Relaxed structures from a DFT study of the aqueous equilibrium [Ni(C2HO4)(H2O)5]⁺ ⇌ [Ni(C2O4)(H2O)4] + H2O + H⁺; ligand, in any protonation state: oxalate

They can include metastable forms and fragments. Learned potentials proposed many of the starting structures.

A dissolved species (2 C, 11 H, 1 Ni and 9 O atoms, charge +1, triplet), relaxed in B3LYP-D4 in a continuum of water:
23
pbc="F F F"
Ni 0.159 -0.827 0.253
O -1.501 3.48 0.222
C -0.534 3.397 -0.679
O -0.207 4.332 -1.374
C 0.142 1.996 -0.76
O -0.353 1.149 0.042
O 1.069 1.842 -1.569
O 1.434 -0.411 1.862
O 1.791 -0.659 -1.022
O -1.43 -0.972 1.606
O 0.519 -2.866 0.574
O -1.058 -1.38 -1.362
H -1.039 -0.729 -2.083
H -1.823 -1.858 1.659
H 2.241 0.056 1.59
H 0.484 -3.4 -0.236
H 1.678 0.253 -1.401
H -1.995 -1.463 -1.121
H 1.388 -3.054 0.967
H 1.758 -1.273 -1.773
H -2.168 -0.372 1.409
H 1.029 0.154 2.54
H -1.585 2.603 0.657

A dissolved species (2 C, 9 H, 1 Ni and 8 O atoms, charge +1, triplet), relaxed in B3LYP-D4 in a continuum of water:
20
pbc="F F F"
Ni 0.184 -0.509 0.094
O -1.083 0.289 -1.315
C -1.352 1.514 -1.15
O -2.069 2.253 -1.831
C -0.664 2.147 0.094
O 0.06 1.475 0.821
O -0.895 3.41 0.32
O 1.845 0.047 -1.045
O 1.522 -1.182 1.536
O 0.095 -2.415 -0.727
O -1.428 -1.014 1.325
H -1.494 3.753 -0.38
H 1.597 0.514 -1.86
H 2.394 -0.699 -1.336
H 2.306 -0.617 1.637
H 1.136 -1.248 2.425
H 0.944 -2.887 -0.717
H -0.192 -2.422 -1.655
H -1.49 -0.475 2.13
H -1.415 -1.936 1.632

A dissolved species (2 C, 11 H, 1 Ni and 9 O atoms, charge +1, triplet), relaxed in B3LYP-D4 in a continuum of water:
23
pbc="F F F"
Ni 0.428 -0.402 0.629
O -1.651 3.042 -1.633
C -1.923 1.907 -2.258
O -2.605 1.858 -3.256
C -1.288 0.648 -1.595
O -0.605 0.912 -0.561
O -1.499 -0.455 -2.12
O -0.093 -2.056 -0.526
O 2.158 -0.024 -0.489
O -1.283 -0.656 1.809
O 1.471 -1.678 1.917
O 0.983 1.178 1.891
H -1.084 2.833 -0.858
H 0.669 -2.459 -0.974
H -0.646 -1.648 -1.245
H 2.813 -0.741 -0.456
H 1.976 0.112 -1.433
H -1.354 -1.54 2.203
H -2.106 -0.533 1.307
H 2.255 -1.275 2.325
H 1.787 -2.497 1.502
H 1.36 1.94 1.421
H 0.236 1.535 2.399

A dissolved species (2 C, 11 H, 1 Ni and 9 O atoms, charge +1, triplet), relaxed in B3LYP-D4 in a continuum of water:
23
pbc="F F F"
Ni -0.14 0.312 0.908
O 0.786 -1.406 -4.131
C 1.362 -1.043 -2.996
O 2.563 -1.035 -2.847
C 0.35 -0.633 -1.885
O 0.855 -0.28 -0.79
O -0.857 -0.698 -2.202
O 1.745 0.539 1.79
O -2.02 0.085 0.055
O -0.255 -1.662 1.602
O -0.095 2.325 0.326
O -0.97 0.943 2.726
H -0.187 -1.334 -4.017
H 2.443 0.026 1.35
H 1.78 0.276 2.724
H -1.807 -0.193 -0.876
H -2.513 0.918 -0.016
H 0.518 -2.197 1.356
H -1.02 -2.14 1.241
H 0.762 2.745 0.51
H -0.239 2.45 -0.626
H -1.537 1.727 2.641
H -1.524 0.272 3.156

A dissolved species (2 C, 11 H, 1 Ni and 9 O atoms, charge +1, triplet), relaxed in B3LYP-D4 in a continuum of water:
23
pbc="F F F"
Ni 0.102 0.395 0.881
O -0.558 -0.888 -0.582
C -0.284 -0.854 -1.807
O 0.417 -0.025 -2.425
C -0.9 -1.995 -2.67
O -1.618 -2.862 -2.224
O -0.565 -1.934 -3.949
O -1.652 1.536 0.755
O 1.005 1.682 -0.476
O -0.796 -0.903 2.254
O 0.675 1.593 2.501
O 1.896 -0.662 1.114
H 1.637 1.639 2.627
H 2.358 -0.822 0.274
H -2.445 1 0.59
H -1.173 -0.46 3.032
H 1.954 1.811 -0.314
H -1.622 2.175 0.025
H 0.382 2.516 2.427
H 0.016 -1.153 -4.076
H 1.759 -1.544 1.499
H 0.934 1.182 -1.333
H -1.52 -1.429 1.878

A dissolved species (2 C, 11 H, 1 Ni and 9 O atoms, charge +1, triplet), relaxed in B3LYP-D4 in a continuum of water:
23
pbc="F F F"
Ni 0.044 0.329 0.782
O -0.616 -0.959 -0.679
C -0.339 -0.928 -1.903
O 0.341 -0.085 -2.527
C -0.918 -2.094 -2.758
O -1.605 -2.982 -2.307
O -0.589 -2.028 -4.039
O -1.748 1.409 0.629
O 0.915 1.63 -0.582
O -0.808 -0.984 2.166
O 0.614 1.539 2.397
O 1.834 -0.756 0.926
H 1.515 1.358 2.713
H 1.923 -1.238 1.765
H -1.634 2.245 0.149
H -1.171 -0.552 2.957
H 1.863 1.769 -0.426
H -2.132 1.658 1.486
H 0.601 2.49 2.196
H -0.032 -1.229 -4.171
H 2.634 -0.208 0.859
H 0.844 1.128 -1.438
H -1.537 -1.513 1.803

A dissolved species with 12 outer waters (2 C, 35 H, 1 Ni and 21 O atoms, charge +1, triplet), relaxed in B3LYP-D4 in a continuum of water:
59
pbc="F F F"
Ni -0.119 0.328 0.243
O 0.599 -0.994 -4.98
C 1.128 -0.929 -3.773
O 2.292 -1.198 -3.557
C 0.139 -0.469 -2.664
O 0.627 -0.423 -1.515
O -1.019 -0.181 -3.042
O 1.945 0.545 0.761
O -2.055 0.016 -0.496
O -0.035 -1.536 1.184
O -0.178 2.309 -0.5
O -0.725 1.074 2.097
H -0.345 -0.73 -4.915
H 2.481 -0.053 0.18
H 2.079 0.211 1.676
H -1.973 0.162 -1.465
H -2.746 0.63 -0.121
H 0.595 -2.193 0.774
H -0.874 -2.012 1.4
H 0.73 2.696 -0.474
H -0.46 2.411 -1.45
H -1.09 1.98 2.003
H -1.479 0.549 2.467
O 2.48 2.908 -0.487
H 2.921 3.643 -0.036
H 2.531 2.131 0.115
O -0.684 2.681 -3.124
H -1.004 1.788 -3.347
H 0.288 2.64 -3.296
O -1.9 3.455 1.251
H -1.274 3.267 0.511
H -1.791 4.389 1.483
O 3.092 -3.328 2.768
H 2.667 -2.486 3.055
H 2.748 -4.004 3.371
O 3.344 -1.118 -0.912
H 4.308 -1.159 -1.003
H 2.98 -1.076 -1.824
O -2.955 -0.26 2.905
H -2.838 -1.202 2.628
H -3.224 -0.281 3.836
O -3.342 -2.45 -0.644
H -4.29 -2.276 -0.747
H -2.916 -1.561 -0.646
O -2.399 -2.704 1.853
H -2.857 -2.775 0.975
H -2.443 -3.578 2.269
O 2.061 2.45 -3.227
H 2.582 3.066 -3.764
H 2.309 2.645 -2.297
O -3.833 1.477 0.865
H -3.678 0.906 1.649
H -3.301 2.283 1.043
O 1.869 -3.179 0.263
H 2.45 -2.524 -0.185
H 2.319 -3.351 1.122
O 1.794 -0.912 3.134
H 0.979 -1.16 2.636
H 1.491 -0.537 3.975

A dissolved species with 12 outer waters (2 C, 33 H, 1 Ni and 20 O atoms, charge +1, triplet), relaxed in B3LYP-D4 in a continuum of water:
56
pbc="F F F"
Ni 0.071 -0.017 -0.016
O -1.465 0.456 -1.325
C -1.801 1.678 -1.375
O -2.676 2.172 -2.094
C -0.985 2.577 -0.386
O -0.139 2.035 0.327
O -1.194 3.85 -0.313
O 1.471 0.388 -1.541
O 1.671 -0.239 1.312
O 0.247 -2.065 -0.472
O -1.343 -0.323 1.484
H -1.922 4.247 -0.926
H 1.093 0.146 -2.435
H 2.227 -0.222 -1.414
H 1.885 0.626 1.752
H 1.448 -0.845 2.065
H 1.208 -2.242 -0.553
H -0.142 -2.31 -1.355
H -1.026 0.13 2.307
H -1.375 -1.281 1.715
O 3.044 -1.717 -0.532
H 3.918 -2.127 -0.46
H 2.89 -1.227 0.306
O 2.025 2.072 2.65
H 2.782 2.108 3.254
H 2.124 2.854 2.043
O 2.141 3.075 -1.592
H 2.964 3.151 -2.096
H 1.937 2.11 -1.575
O 0.932 -1.802 3.421
H 1.57 -2.385 3.858
H 0.274 -2.39 2.972
O -0.915 -3.004 1.854
H -1.465 -3.822 1.888
H -0.513 -2.948 0.961
O -3.189 -1.434 -2.314
H -3.663 -1.819 -1.562
H -2.653 -0.699 -1.932
O 0.41 -0.342 -3.878
H 1.066 -0.553 -4.559
H -0.015 -1.202 -3.647
O -2.978 4.845 -1.856
H -3.191 3.937 -2.165
H -3.761 5.148 -1.369
O -0.243 0.759 3.756
H 0.476 1.333 3.413
H 0.197 -0.105 3.895
O -0.83 -2.59 -2.877
H -1.778 -2.324 -2.744
H -0.837 -3.483 -3.253
O 2.259 4.142 0.925
H 2.252 3.765 0.008
H 3.112 4.595 1.006
O -2.464 -5.266 2.071
H -3.174 -5.331 1.413
H -1.957 -6.087 1.961
